Relaxed structures from a DFT study of interstitial Co at the Lomer edge dislocation in Si (Fd-3m)

They can include metastable forms and reference structures, such as a clean host or a free molecule. Learned potentials proposed many of the starting structures, and made any amorphous part.

The defect in the dipole's cell (CoSi560, charge +1, net moment 2 μB), relaxed in r2SCAN:
561
Lattice="19.118 -19.3038 -1.9265 19.1181 19.3038 1.9234 0 0 15.3992" pbc="T T T"
Si 21.313 -15.757 0.037
Si 19.655 -11.691 0.006
Si 23.488 -11.705 0.003
Si 15.912 -11.644 0.004
Si 12.15 -11.549 -0.001
Si 25.465 -10.357 0
Si 10.211 -10.288 -0.001
Si 14.061 -10.269 -0.001
Si 17.8 -10.285 0.002
Si 21.576 -10.309 0
Si 8.265 -6.464 0
Si 12.108 -6.455 -0.001
Si 15.824 -6.289 -0.001
Si 19.532 -6.175 -0.001
Si 23.399 -6.155 -0.002
Si 27.339 -6.052 -0.002
Si 31.239 -6.09 -0.002
Si 10.183 -5.226 -0.001
Si 6.477 -5.014 -0.001
Si 13.892 -5.007 -0.001
Si 17.578 -4.799 -0.001
Si 21.399 -4.793 -0.002
Si 33.281 -4.803 -0.002
Si 25.291 -4.738 -0.002
Si 29.295 -4.606 -0.002
Si 8.979 -1.232 -0.001
Si 11.366 -1.228 0
Si 34.595 -1.015 -0.003
Si 32.025 -0.853 -0.002
Si 14.981 -0.755 -0.002
Si 5.35 -0.742 0
Si 18.865 -0.7 -0.001
Si 22.754 -0.664 -0.002
Si 1.382 -0.632 0
Si 26.714 -0.566 -0.003
Si 19.322 -17.075 0.087
Si 17.507 -15.678 0.07
Si 18.852 -18.565 1.9
Si 23.437 -13.09 1.941
Si 19.588 -13.031 1.949
Si 15.843 -12.946 1.935
Si 10.2 -9.005 1.923
Si 14.052 -8.987 1.925
Si 17.789 -8.954 1.927
Si 29.302 -8.954 1.926
Si 21.562 -8.927 1.927
Si 25.453 -8.928 1.927
Si 8.264 -7.742 1.923
Si 12.125 -7.73 1.923
Si 15.895 -7.6 1.925
Si 23.48 -7.552 1.925
Si 19.635 -7.537 1.925
Si 27.378 -7.492 1.927
Si 10.173 -3.979 1.923
Si 6.553 -3.707 1.922
Si 13.794 -3.704 1.922
Si 17.388 -3.444 1.923
Si 21.219 -3.423 1.923
Si 25.162 -3.344 1.924
Si 29.266 -3.167 1.942
Si 8.481 -2.465 1.923
Si 11.865 -2.467 1.922
Si 4.943 -2.087 1.921
Si 15.398 -2.087 1.923
Si 19.203 -2.043 1.923
Si 23.066 -2.016 1.925
Si 27.06 -1.911 1.932
Si 7.942 1.899 1.924
Si 12.458 1.897 1.924
Si 3.954 2.042 1.928
Si 16.47 2.024 1.923
Si 20.341 2.056 1.922
Si 24.153 2.097 1.922
Si 31.107 2.436 1.92
Si 27.71 2.453 1.905
Si 10.202 3.107 1.923
Si 14.359 3.34 1.924
Si 6.058 3.354 1.925
Si 18.316 3.435 1.923
Si 22.157 3.459 1.923
Si 25.77 3.704 1.909
Si 33.039 3.686 1.881
Si 29.405 3.965 1.903
Si 8.261 7.476 1.925
Si 12.136 7.469 1.924
Si 16.048 7.559 1.924
Si 19.895 7.559 1.923
Si 23.629 7.625 1.922
Si 27.401 7.748 1.921
Si 10.195 8.908 1.925
Si 14.062 8.916 1.924
Si 17.964 8.947 1.924
Si 21.733 8.988 1.923
Si 25.471 9.012 1.922
Si 23.664 13.009 1.923
Si 16.08 13.109 1.924
Si 19.949 13.121 1.924
Si 18.062 14.491 1.924
Si 21.899 14.499 1.924
Si 17.638 -14.374 1.989
Si 21.447 -14.424 1.963
Si 33.33 -3.513 2.016
Si 35.295 -2.116 1.974
Si 31.485 -2.015 1.985
Si 34.756 2.139 1.962
Si 19.2 -17.234 3.843
Si 21.225 -15.847 3.848
Si 12.15 -11.565 3.837
Si 10.214 -10.298 3.841
Si 8.266 -6.467 3.849
Si 12.106 -6.454 3.847
Si 15.821 -6.287 3.848
Si 19.532 -6.171 3.848
Si 23.401 -6.15 3.848
Si 10.182 -5.226 3.847
Si 6.478 -5.015 3.846
Si 13.89 -5.005 3.847
Si 17.577 -4.797 3.848
Si 21.4 -4.79 3.849
Si 8.994 -1.237 3.848
Si 11.377 -1.234 3.848
Si 5.397 -0.76 3.847
Si 14.981 -0.755 3.848
Si 1.524 -0.697 3.844
Si 18.861 -0.7 3.848
Si 22.742 -0.661 3.848
Si 35.88 -0.686 3.821
Si 31.972 -0.57 3.834
Si 26.689 -0.546 3.85
Si 7.536 0.55 3.847
Si 12.844 0.548 3.849
Si 3.596 0.68 3.846
Si 16.794 0.672 3.848
Si 20.677 0.714 3.848
Si 24.556 0.766 3.85
Si 34.12 0.78 3.838
Si 28.158 1.237 3.849
Si 10.201 4.566 3.849
Si 14.232 4.735 3.849
Si 18.133 4.804 3.848
Si 21.955 4.815 3.847
Si 25.647 5.012 3.837
Si 33.076 5.005 3.83
Si 29.357 5.219 3.833
Si 12.165 6.024 3.849
Si 16.126 6.159 3.849
Si 19.998 6.192 3.847
Si 23.712 6.304 3.841
Si 27.431 6.459 3.838
Si 31.278 6.454 3.83
Si 17.956 10.338 3.849
Si 21.722 10.328 3.847
Si 25.459 10.3 3.846
Si 19.868 11.747 3.846
Si 23.61 11.689 3.846
Si 18.169 15.922 3.801
Si 22.048 15.881 3.832
Si 20.213 17.291 3.834
Si 17.408 -15.811 3.851
Si 19.655 -11.684 3.87
Si 23.489 -11.701 3.862
Si 15.897 -11.642 3.86
Si 25.467 -10.355 3.856
Si 14.05 -10.267 3.852
Si 17.792 -10.287 3.853
Si 21.577 -10.305 3.859
Si 27.34 -6.052 3.857
Si 31.225 -6.111 3.88
Si 33.273 -4.86 3.92
Si 25.293 -4.735 3.851
Si 29.294 -4.61 3.868
Si 30.54 1.232 3.853
Si 6.18 4.749 3.853
Si 8.242 6.031 3.851
Si 14.053 10.345 3.852
Si 16.028 11.711 3.853
Si 12.115 11.78 3.857
Si 18.059 14.53 5.75
Si 18.845 -18.58 5.773
Si 17.594 -14.457 5.773
Si 21.402 -14.479 5.772
Si 19.548 -13.078 5.773
Si 23.406 -13.122 5.772
Si 15.838 -12.968 5.774
Si 10.206 -9.02 5.773
Si 14.043 -8.981 5.773
Si 29.3 -8.961 5.785
Si 17.784 -8.95 5.773
Si 21.567 -8.913 5.773
Si 25.458 -8.921 5.776
Si 8.269 -7.75 5.772
Si 12.118 -7.726 5.773
Si 15.89 -7.597 5.773
Si 19.633 -7.535 5.773
Si 23.486 -7.543 5.774
Si 27.382 -7.49 5.78
Si 10.188 -3.983 5.774
Si 6.576 -3.716 5.773
Si 13.802 -3.706 5.773
Si 17.392 -3.443 5.773
Si 21.224 -3.421 5.773
Si 33.452 -3.373 5.774
Si 25.173 -3.335 5.773
Si 29.316 -3.121 5.773
Si 8.498 -2.47 5.774
Si 11.876 -2.468 5.773
Si 4.977 -2.093 5.773
Si 15.403 -2.087 5.773
Si 19.205 -2.042 5.773
Si 23.069 -2.012 5.774
Si 35.558 -2.029 5.767
Si 27.073 -1.895 5.775
Si 31.577 -1.907 5.773
Si 7.936 1.896 5.773
Si 12.454 1.896 5.774
Si 3.936 2.029 5.774
Si 16.464 2.024 5.773
Si 20.327 2.057 5.773
Si 24.127 2.101 5.773
Si 34.542 2.115 5.771
Si 27.648 2.479 5.77
Si 31.031 2.477 5.774
Si 10.197 3.105 5.773
Si 6.044 3.346 5.773
Si 14.354 3.339 5.774
Si 18.308 3.436 5.773
Si 22.139 3.461 5.773
Si 25.725 3.723 5.771
Si 32.946 3.732 5.772
Si 29.339 3.99 5.771
Si 8.26 7.475 5.777
Si 12.136 7.467 5.776
Si 16.049 7.559 5.775
Si 19.896 7.559 5.772
Si 23.631 7.621 5.768
Si 27.402 7.74 5.765
Si 10.196 8.907 5.779
Si 14.063 8.914 5.777
Si 17.966 8.947 5.774
Si 21.736 8.986 5.769
Si 25.474 9.008 5.768
Si 23.661 13.013 5.765
Si 16.098 13.103 5.785
Si 19.941 13.138 5.756
Si 21.898 14.511 5.76
Si 19.2 -17.234 7.703
Si 17.408 -15.811 7.695
Si 21.225 -15.847 7.697
Si 19.653 -11.684 7.676
Si 23.486 -11.704 7.683
Si 12.149 -11.563 7.71
Si 15.895 -11.641 7.688
Si 25.463 -10.36 7.69
Si 10.211 -10.295 7.707
Si 14.048 -10.266 7.695
Si 17.79 -10.287 7.694
Si 21.575 -10.306 7.686
Si 8.274 -6.471 7.697
Si 12.111 -6.456 7.7
Si 15.825 -6.287 7.698
Si 19.535 -6.17 7.698
Si 23.407 -6.147 7.698
Si 31.269 -6.061 7.697
Si 27.356 -6.037 7.698
Si 10.188 -5.227 7.7
Si 6.488 -5.02 7.698
Si 13.894 -5.006 7.699
Si 17.58 -4.797 7.698
Si 21.403 -4.789 7.698
Si 33.333 -4.764 7.697
Si 25.301 -4.73 7.698
Si 29.32 -4.582 7.698
Si 8.998 -1.237 7.699
Si 11.38 -1.236 7.699
Si 5.403 -0.761 7.699
Si 14.981 -0.756 7.698
Si 1.531 -0.701 7.699
Si 18.859 -0.7 7.698
Si 22.738 -0.66 7.698
Si 35.901 -0.669 7.697
Si 31.978 -0.551 7.697
Si 26.684 -0.542 7.698
Si 7.538 0.549 7.699
Si 12.845 0.548 7.699
Si 3.597 0.675 7.699
Si 16.793 0.673 7.698
Si 20.673 0.715 7.698
Si 24.549 0.769 7.698
Si 34.108 0.773 7.697
Si 28.144 1.246 7.697
Si 30.526 1.242 7.698
Si 10.197 4.563 7.699
Si 6.169 4.741 7.698
Si 14.229 4.733 7.699
Si 18.13 4.805 7.699
Si 21.949 4.817 7.698
Si 25.628 5.026 7.699
Si 33.036 5.039 7.697
Si 29.334 5.239 7.698
Si 8.233 6.024 7.697
Si 12.162 6.02 7.699
Si 16.124 6.158 7.699
Si 19.994 6.193 7.698
Si 23.697 6.316 7.7
Si 27.411 6.474 7.699
Si 31.249 6.48 7.697
Si 14.059 10.345 7.703
Si 17.966 10.333 7.702
Si 21.723 10.331 7.69
Si 25.461 10.295 7.694
Si 16.043 11.706 7.707
Si 23.613 11.691 7.691
Si 12.112 11.768 7.721
Si 19.869 11.756 7.687
Si 18.281 15.868 7.695
Si 22.104 15.854 7.695
Si 20.293 17.261 7.695
Si 18.853 -18.565 9.647
Si 17.637 -14.374 9.557
Si 21.445 -14.426 9.583
Si 23.435 -13.092 9.605
Si 19.588 -13.031 9.597
Si 15.842 -12.946 9.612
Si 10.2 -9.004 9.626
Si 14.052 -8.987 9.623
Si 17.788 -8.954 9.62
Si 29.298 -8.962 9.609
Si 21.561 -8.927 9.617
Si 25.452 -8.93 9.615
Si 8.263 -7.739 9.627
Si 12.125 -7.73 9.625
Si 15.895 -7.599 9.623
Si 23.48 -7.552 9.619
Si 19.635 -7.537 9.62
Si 27.377 -7.495 9.613
Si 10.187 -3.982 9.625
Si 6.577 -3.716 9.624
Si 13.802 -3.707 9.624
Si 17.392 -3.444 9.623
Si 21.223 -3.422 9.623
Si 33.452 -3.373 9.621
Si 25.173 -3.335 9.622
Si 29.316 -3.122 9.622
Si 8.498 -2.469 9.624
Si 11.876 -2.468 9.625
Si 4.977 -2.094 9.625
Si 15.403 -2.087 9.623
Si 19.205 -2.042 9.623
Si 23.069 -2.013 9.622
Si 35.558 -2.029 9.626
Si 27.073 -1.895 9.62
Si 31.577 -1.907 9.622
Si 7.936 1.896 9.624
Si 12.454 1.895 9.624
Si 3.936 2.029 9.624
Si 16.464 2.024 9.624
Si 20.327 2.057 9.624
Si 24.127 2.101 9.624
Si 34.542 2.114 9.622
Si 27.649 2.478 9.625
Si 31.031 2.477 9.622
Si 10.196 3.105 9.624
Si 6.044 3.346 9.623
Si 14.354 3.338 9.624
Si 18.308 3.436 9.624
Si 22.139 3.461 9.624
Si 25.725 3.723 9.625
Si 32.946 3.732 9.622
Si 29.34 3.99 9.625
Si 8.254 7.466 9.622
Si 12.136 7.464 9.624
Si 16.052 7.557 9.624
Si 19.9 7.558 9.624
Si 23.626 7.63 9.628
Si 27.398 7.744 9.63
Si 10.187 8.891 9.623
Si 14.065 8.91 9.624
Si 17.972 8.942 9.624
Si 21.73 8.998 9.626
Si 25.47 9.015 9.627
Si 23.677 13 9.622
Si 16.111 13.119 9.624
Si 19.972 13.111 9.623
Si 18.104 14.493 9.623
Si 21.92 14.495 9.623
Si 19.322 -17.076 11.46
Si 21.313 -15.758 11.509
Si 17.508 -15.678 11.475
Si 19.655 -11.691 11.54
Si 23.488 -11.705 11.541
Si 15.911 -11.644 11.544
Si 12.15 -11.549 11.549
Si 25.465 -10.357 11.543
Si 10.211 -10.288 11.55
Si 14.061 -10.268 11.548
Si 17.799 -10.285 11.545
Si 21.575 -10.309 11.544
Si 12.109 -6.455 11.55
Si 15.823 -6.289 11.549
Si 19.533 -6.174 11.547
Si 23.399 -6.155 11.545
Si 27.338 -6.055 11.537
Si 31.224 -6.112 11.515
Si 33.272 -4.86 11.475
Si 17.579 -4.799 11.548
Si 21.4 -4.792 11.547
Si 25.291 -4.738 11.542
Si 29.292 -4.612 11.526
Si 8.994 -1.237 11.549
Si 11.377 -1.235 11.55
Si 14.981 -0.756 11.548
Si 18.861 -0.701 11.549
Si 22.742 -0.662 11.548
Si 26.689 -0.546 11.546
Si 12.844 0.548 11.549
Si 16.794 0.672 11.548
Si 20.676 0.714 11.548
Si 24.556 0.765 11.546
Si 28.159 1.237 11.546
Si 30.54 1.232 11.543
Si 10.201 4.564 11.549
Si 6.178 4.746 11.546
Si 14.233 4.733 11.549
Si 18.134 4.804 11.549
Si 8.239 6.026 11.549
Si 12.166 6.02 11.549
Si 16.127 6.157 11.549
Si 14.058 10.345 11.544
Si 17.965 10.334 11.546
Si 16.042 11.707 11.541
Si 12.111 11.768 11.526
Si 8.264 -6.462 11.552
Si 10.184 -5.226 11.551
Si 6.476 -5.011 11.554
Si 13.892 -5.006 11.55
Si 5.397 -0.761 11.552
Si 1.524 -0.697 11.555
Si 35.88 -0.686 11.572
Si 31.972 -0.57 11.561
Si 7.536 0.55 11.551
Si 3.596 0.679 11.552
Si 34.121 0.78 11.555
Si 21.957 4.816 11.55
Si 25.646 5.015 11.558
Si 33.075 5.006 11.564
Si 29.356 5.221 11.561
Si 20 6.192 11.55
Si 23.71 6.308 11.553
Si 27.43 6.462 11.557
Si 31.278 6.455 11.564
Si 21.72 10.336 11.556
Si 25.457 10.304 11.552
Si 23.609 11.696 11.555
Si 19.866 11.759 11.56
Si 18.281 15.867 11.551
Si 22.104 15.853 11.551
Si 20.293 17.261 11.551
Si 33.33 -3.513 13.379
Si 35.294 -2.116 13.42
Si 31.485 -2.016 13.41
Si 34.757 2.14 13.43
Si 18.951 -18.19 13.474
Si 17.639 -14.412 13.473
Si 21.441 -14.437 13.472
Si 23.432 -13.095 13.472
Si 19.581 -13.044 13.472
Si 15.865 -12.949 13.473
Si 10.202 -9.005 13.474
Si 14.054 -8.986 13.473
Si 17.79 -8.956 13.473
Si 29.302 -8.954 13.469
Si 21.563 -8.927 13.472
Si 25.453 -8.929 13.471
Si 8.265 -7.741 13.475
Si 12.126 -7.729 13.474
Si 15.897 -7.6 13.473
Si 23.481 -7.552 13.471
Si 19.635 -7.538 13.472
Si 27.377 -7.492 13.469
Si 10.174 -3.98 13.475
Si 6.552 -3.705 13.478
Si 13.794 -3.705 13.475
Si 17.388 -3.445 13.473
Si 21.219 -3.425 13.473
Si 25.161 -3.346 13.469
Si 29.265 -3.168 13.452
Si 8.482 -2.466 13.474
Si 11.866 -2.466 13.477
Si 4.942 -2.085 13.479
Si 15.399 -2.088 13.473
Si 19.203 -2.044 13.473
Si 23.065 -2.017 13.471
Si 27.059 -1.913 13.462
Si 7.942 1.898 13.475
Si 12.458 1.897 13.474
Si 3.953 2.04 13.471
Si 16.47 2.024 13.473
Si 20.342 2.057 13.474
Si 24.154 2.097 13.474
Si 31.107 2.437 13.475
Si 27.71 2.455 13.488
Si 10.201 3.106 13.475
Si 14.359 3.339 13.474
Si 6.057 3.352 13.474
Si 18.317 3.435 13.474
Si 22.157 3.46 13.474
Si 25.769 3.706 13.485
Si 33.04 3.686 13.513
Si 29.405 3.967 13.491
Si 8.261 7.475 13.471
Si 12.136 7.468 13.472
Si 16.05 7.559 13.473
Si 19.896 7.56 13.474
Si 23.629 7.626 13.475
Si 27.401 7.749 13.474
Si 10.196 8.907 13.469
Si 14.063 8.914 13.471
Si 17.966 8.948 13.474
Si 21.734 8.988 13.475
Si 25.471 9.013 13.475
Si 23.659 13.016 13.482
Si 16.097 13.104 13.463
Si 19.94 13.14 13.492
Si 18.058 14.531 13.498
Si 21.896 14.513 13.487
Si 12.843 0.548 15.399
Si 7.515 0.555 15.399
Si 3.536 0.705 15.4
Si 16.797 0.672 15.398
Si 20.684 0.713 15.398
Si 24.574 0.763 15.397
Si 35.649 1.025 15.396
Si 30.694 1.142 15.397
Si 28.225 1.188 15.396
Co 33.315 1.234 15.394
Si 10.203 4.567 15.398
Si 14.233 4.735 15.398
Si 6.182 4.75 15.398
Si 18.134 4.804 15.398
Si 21.957 4.815 15.398
Si 25.644 5.021 15.397
Si 33.072 5.045 15.397
Si 29.355 5.237 15.397
Si 8.243 6.033 15.398
Si 12.166 6.024 15.398
Si 16.126 6.159 15.398
Si 19.999 6.192 15.398
Si 23.708 6.309 15.398
Si 27.426 6.469 15.397
Si 31.269 6.479 15.397
Si 14.053 10.345 15.396
Si 17.956 10.338 15.399
Si 21.722 10.329 15.399
Si 25.459 10.301 15.398
Si 16.028 11.712 15.395
Si 19.868 11.748 15.401
Si 23.61 11.69 15.4
Si 12.115 11.78 15.391
Si 18.168 15.923 15.446
Si 22.047 15.882 15.415
Si 20.212 17.291 15.413
